Relaxed point defects in InSn2NaSe2S4 (C2/m)

Each is one defect in a periodic cell, named by the atoms that it adds and removes. Nearby atoms may have rearranged, and its site needn't be the most stable one. Unless it was free, the lattice is the bulk crystal's, which may come from another functional.

One interstitial Ag atom (AgIn5Na5S20Se10Sn10), relaxed in r2SCAN+rVV10 with the lattice free:
51
Lattice="0.0002 -11.2402 -0.0004 7.4094 16.8601 6.5559 -8.9417 -0.0004 7.0587" pbc="T T T"
In -0.015 -5.667 0.016
S 1.156 -7.545 1.405
S 1.185 -3.705 1.459
Se 1.091 -0.025 1.638
Ag 2.042 -2.071 3.338
Na 2.074 5.509 3.323
Na -1.277 0.042 3.422
Se 3.052 -0.024 5.009
Se -0.231 5.615 5.137
S 2.988 3.696 5.243
S 2.959 7.534 5.19
S -0.266 -1.905 5.293
Se -3.523 -0.008 5.276
S -0.302 1.896 5.334
Se -6.782 -5.616 5.41
S -3.578 -7.525 5.465
S -3.576 -3.728 5.467
S -6.822 -9.361 5.578
S -6.823 -1.907 5.597
In 4.159 5.573 6.633
Sn 4.137 9.354 6.644
In 0.87 0 6.715
Sn 0.868 3.728 6.728
Sn 0.853 7.492 6.73
Sn 4.157 13.127 6.685
Sn -2.4 -1.887 6.85
Sn -2.398 1.877 6.852
In -2.399 5.607 6.851
Sn -5.665 -7.513 6.979
Sn -5.65 -3.746 6.979
In -5.665 -0.002 6.994
Sn -8.935 -1.887 7.06
S 5.277 7.498 8.008
S 2.027 9.332 8.11
S 2.025 13.122 8.13
S 5.32 14.946 8.068
S -1.22 3.715 8.239
S -1.221 7.514 8.236
Se 1.984 5.623 8.298
Se 5.23 11.208 8.255
S -4.524 -1.906 8.408
Se -1.273 -0.009 8.426
S -4.493 1.895 8.372
Se -4.565 5.615 8.568
Na 2.9 11.223 10.083
Na -0.289 5.604 10.178
Na -3.522 0.037 10.283
Se -2.619 5.589 12.008
S -2.707 9.326 12.194
S -2.665 13.117 12.254
Sn -1.545 7.507 13.577
